Relaxed structures: P-4m2 InGaP2(100) [zincblende (110)] on I-42d ZnSnAs2(110)

2 cells of InGaP2(100) on 1 of ZnSnAs2(110), with [011] along [1-11]; the film is strained by +3.8% and +2.5% in the plane and −1.6% along its normal. The learned potential PET-MAD placed the film on the substrate, for up to three pairs of terminations. DFT then relaxed up to 6 Å on each side of the interface, with the rest of the substrate held and the rest of the film rigid, and the same atoms of each slab alone.

The interface (22 As, 12 Ga, 12 In, 24 P, 11 Sn and 11 Zn atoms), relaxed in r2SCAN+rVV10:
92
Lattice="7.1687 0 0 -2.3937 6.7572 0 0 0 57.6" pbc="T T F"
As 2.604 0.789 6.529
As 4.857 4.075 6.585
Zn 2.673 3.09 7.248
Sn -2.019 6.585 7.213
Zn 3.506 0.043 8.711
Sn -1.184 3.351 8.837
As 1.245 4.325 8.764
As 5.871 0.737 8.97
As 2.344 0.762 10.799
Sn 2.394 3.385 10.921
Zn -2.385 6.745 10.939
As 4.849 4.293 11.027
As 6.03 0.924 12.887
Sn 3.584 0 12.984
Zn -1.197 3.379 12.984
As 1.136 4.144 13.082
As 4.72 4.144 14.955
Sn 0 0 15.053
Zn 2.388 3.379 15.053
As 2.445 0.924 15.15
As 1.248 4.303 17.024
Zn 3.584 0 17.121
Sn -1.197 3.379 17.121
As 5.917 0.765 17.219
As 2.333 0.765 19.092
Zn 0 0 19.19
Sn 2.388 3.379 19.19
As 4.833 4.303 19.287
As 6.03 0.924 21.161
Sn 3.584 0 21.258
Zn -1.197 3.379 21.258
As 1.136 4.144 21.356
As 4.72 4.147 23.228
Sn 0.005 0.005 23.317
Zn 2.39 3.371 23.31
As 2.45 0.922 23.425
As 1.257 4.319 25.265
Zn 3.561 0.024 25.425
Sn -1.181 3.37 25.377
As 5.916 0.756 25.475
As 2.366 0.729 27.439
Sn 2.371 3.334 27.412
Zn -0.006 0.106 27.488
As 4.816 4.348 27.533
P 5.913 0.893 29.314
Ga 3.651 0.041 29.417
P 1.096 4.307 29.386
Ga -1.165 3.293 29.453
In 2.458 3.336 31.348
In -2.346 6.744 31.306
P 2.509 0.763 31.381
P 4.901 4.16 31.38
P 5.906 0.908 33.303
Ga -1.144 3.35 33.326
P 1.119 4.289 33.304
Ga 1.249 6.737 33.326
P 2.513 0.774 35.277
In 2.445 3.351 35.28
P 4.901 4.152 35.277
In -2.337 6.73 35.28
P 5.891 0.91 37.24
Ga -1.151 3.354 37.238
P 1.11 4.288 37.24
Ga 1.237 6.732 37.238
P 2.513 0.774 39.199
In 2.445 3.351 39.201
P 4.901 4.152 39.199
In -2.337 6.73 39.201
P 5.891 0.91 41.162
Ga -1.151 3.354 41.16
P 1.11 4.288 41.162
Ga 1.237 6.732 41.16
P 2.513 0.774 43.12
In 2.445 3.351 43.123
P 4.901 4.152 43.12
In -2.337 6.73 43.123
P 5.891 0.91 45.083
Ga -1.151 3.354 45.082
P 1.11 4.288 45.083
Ga 1.237 6.732 45.082
P 2.53 0.753 47.046
In 2.449 3.342 47.023
P 4.917 4.131 47.046
In -2.332 6.721 47.023
P 5.904 0.901 49.041
Ga -1.137 3.345 49.044
P 1.123 4.28 49.041
Ga 1.251 6.723 49.044
In 2.771 3.11 50.544
In -2.01 6.488 50.544
P 2.648 0.665 51.092
P 5.036 4.044 51.092

The strained slab of P-4m2 InGaP2(100) [zincblende (110)] alone (12 Ga, 12 In and 24 P atoms), relaxed in r2SCAN+rVV10:
48
Lattice="7.1687 0 0 -2.3937 6.7572 0 0 0 35.84" pbc="T T F"
P 5.968 0.862 6.959
P 1.187 4.24 6.959
Ga -0.837 3.137 7.643
Ga 1.551 6.516 7.642
In 2.437 3.359 9.027
In -2.344 6.737 9.027
P 2.489 0.789 9.178
P 4.876 4.168 9.178
P 5.917 0.9 11.07
Ga -1.136 3.35 11.127
P 1.135 4.279 11.07
Ga 1.252 6.729 11.127
P 2.512 0.773 13.059
In 2.443 3.35 13.062
P 4.899 4.152 13.059
In -2.338 6.729 13.062
P 5.89 0.909 15.022
Ga -1.152 3.353 15.021
P 1.109 4.288 15.022
Ga 1.235 6.732 15.021
P 2.512 0.773 16.981
In 2.443 3.35 16.984
P 4.899 4.152 16.981
In -2.338 6.729 16.984
P 5.89 0.909 18.944
Ga -1.152 3.353 18.942
P 1.109 4.288 18.944
Ga 1.235 6.732 18.942
P 2.512 0.773 20.903
In 2.443 3.35 20.906
P 4.899 4.152 20.903
In -2.338 6.729 20.906
P 5.89 0.909 22.866
Ga -1.152 3.353 22.864
P 1.109 4.288 22.866
Ga 1.235 6.732 22.864
P 2.529 0.752 24.828
In 2.448 3.342 24.805
P 4.916 4.131 24.828
In -2.333 6.72 24.805
P 5.903 0.901 26.824
Ga -1.138 3.344 26.827
P 1.122 4.279 26.824
Ga 1.249 6.723 26.827
In 2.77 3.109 28.326
In -2.011 6.488 28.326
P 2.647 0.665 28.874
P 5.034 4.043 28.874

The interface (22 As, 12 Ga, 12 In, 24 P, 11 Sn and 11 Zn atoms), relaxed in r2SCAN+rVV10:
92
Lattice="7.1687 0 0 -2.3937 6.7572 0 0 0 60.48" pbc="T T F"
As 2.604 0.789 7.872
As 4.857 4.075 7.927
Zn 2.673 3.09 8.59
Sn -2.019 6.585 8.555
Zn 3.506 0.043 10.053
As 1.245 4.325 10.107
Sn -1.184 3.351 10.179
As 5.871 0.737 10.313
As 2.344 0.762 12.142
Sn 2.394 3.385 12.263
Zn -2.385 6.745 12.282
As 4.849 4.293 12.369
As 6.03 0.924 14.229
Sn 3.584 0 14.327
Zn -1.197 3.379 14.327
As 1.136 4.144 14.424
As 4.72 4.144 16.298
Sn 0 0 16.395
Zn 2.388 3.379 16.395
As 2.445 0.924 16.492
As 1.248 4.303 18.366
Zn 3.584 0 18.464
Sn -1.197 3.379 18.464
As 5.917 0.765 18.561
As 2.333 0.765 20.435
Zn 0 0 20.532
Sn 2.388 3.379 20.532
As 4.833 4.303 20.63
As 6.03 0.924 22.503
Sn 3.584 0 22.601
Zn -1.197 3.379 22.601
As 1.136 4.144 22.698
As 4.705 4.149 24.544
Sn 7.166 0.003 24.675
As 2.441 0.927 24.748
Zn 2.376 3.38 24.678
Zn 3.569 0.016 26.709
Sn 5.977 3.358 26.675
As 1.245 4.311 26.656
As 5.909 0.754 26.849
As 2.344 0.721 28.678
Sn 2.375 3.306 28.799
As 4.793 4.349 28.785
Zn -0.006 0.093 28.878
In 3.645 0.006 30.825
P 6.082 0.739 30.865
In 6.009 3.271 30.87
P 1.26 4.172 30.929
P 2.284 0.896 32.793
Ga 2.433 3.325 32.841
P 4.674 4.285 32.793
Ga -2.378 6.734 32.812
P 6.071 0.758 34.778
In -1.167 3.335 34.761
P 1.286 4.139 34.775
In 1.224 6.72 34.759
P 2.288 0.897 36.73
Ga 2.415 3.341 36.728
P 4.676 4.275 36.73
Ga -2.366 6.72 36.728
P 6.079 0.761 38.689
In -1.158 3.338 38.692
P 1.297 4.139 38.689
In 1.229 6.716 38.692
Ga 2.415 3.341 40.65
Ga -2.366 6.72 40.65
P 2.288 0.897 40.652
P 4.676 4.275 40.652
P 6.079 0.761 42.611
In -1.158 3.338 42.613
P 1.297 4.139 42.611
In 1.229 6.716 42.613
P 2.288 0.897 44.574
Ga 2.415 3.341 44.572
P 4.676 4.275 44.574
Ga -2.366 6.72 44.572
P 6.079 0.761 46.532
In -1.158 3.338 46.535
P 1.297 4.139 46.532
In 1.229 6.716 46.535
P 2.321 0.885 48.524
Ga 2.437 3.336 48.463
P 4.708 4.264 48.524
Ga -2.344 6.714 48.463
P 6.063 0.772 50.412
P 1.282 4.151 50.412
In -1.157 3.341 50.563
In 1.231 6.72 50.563
Ga 2.719 3.128 51.962
Ga -2.063 6.506 51.962
P 2.37 0.843 52.63
P 4.758 4.222 52.63

The strained slab of P-4m2 InGaP2(100) [zincblende (110)] alone (12 Ga, 12 In and 24 P atoms), relaxed in r2SCAN+rVV10:
48
Lattice="7.1687 0 0 -2.3937 6.7572 0 0 0 35.84" pbc="T T F"
P 6.199 0.656 6.974
P 1.417 4.035 6.974
In -0.847 3.102 7.516
In 1.541 6.48 7.516
P 2.282 0.893 9.014
Ga 2.404 3.339 9.008
P 4.669 4.272 9.014
Ga -2.377 6.718 9.008
P 6.082 0.742 11.014
In -1.165 3.33 11.024
P 1.3 4.12 11.014
In 1.222 6.708 11.024
P 2.28 0.893 12.976
Ga 2.407 3.337 12.974
P 4.668 4.272 12.976
Ga -2.374 6.716 12.974
P 6.071 0.757 14.934
In -1.166 3.334 14.937
P 1.289 4.136 14.934
In 1.221 6.713 14.937
P 2.28 0.893 16.897
Ga 2.407 3.337 16.895
P 4.668 4.272 16.897
Ga -2.374 6.716 16.895
P 6.071 0.757 18.856
In -1.166 3.334 18.859
P 1.289 4.136 18.856
In 1.221 6.713 18.859
P 2.28 0.893 20.819
Ga 2.407 3.337 20.817
P 4.668 4.272 20.819
Ga -2.374 6.716 20.817
P 6.071 0.757 22.778
In -1.166 3.334 22.78
P 1.289 4.136 22.778
In 1.221 6.713 22.78
Ga 2.429 3.332 24.708
Ga -2.352 6.711 24.708
P 2.313 0.881 24.77
P 4.7 4.26 24.77
P 6.055 0.768 26.657
P 1.274 4.147 26.657
In -1.165 3.337 26.808
In 1.223 6.716 26.808
Ga 2.711 3.124 28.208
Ga -2.071 6.503 28.208
P 2.362 0.84 28.876
P 4.75 4.218 28.876
